Relaxed surfaces of ScTe6Sb3 (C2/m)

Miller indices refer to the conventional cell with roughly a = 7.2 Å, b = 12.4 Å, c = 13.6 Å, beta = 100.2°. A slab's termination, or an adsorbate's site, needn't be the most stable one. Unless it was free, the lattice is the bulk crystal's, which may come from another functional.

A (001) slab (6 Sb, 2 Sc and 12 Te atoms), relaxed in r2SCAN+rVV10:
20
Lattice="7.3487 0 0 3.6749 6.3638 0 0 0 25.763" pbc="T T F"
Te 6.117 2.134 7.447
Te 2.443 0.012 7.527
Te 9.791 4.255 7.527
Sb 4.89 0.008 9.188
Sb 8.571 2.134 9.188
Sb 4.891 4.258 9.187
Te 3.606 2.134 11.23
Te 7.373 4.309 11.23
Te 3.698 6.324 11.231
Sc 2.442 0.013 12.882
Sc 9.791 4.255 12.882
Te 1.279 2.134 14.533
Te 4.862 4.308 14.532
Te 8.536 6.324 14.533
Sb 7.343 0.011 16.576
Sb 3.662 2.135 16.575
Sb 7.344 4.26 16.575
Te 2.442 0.014 18.236
Te 9.791 4.256 18.236
Te 6.117 2.134 18.316
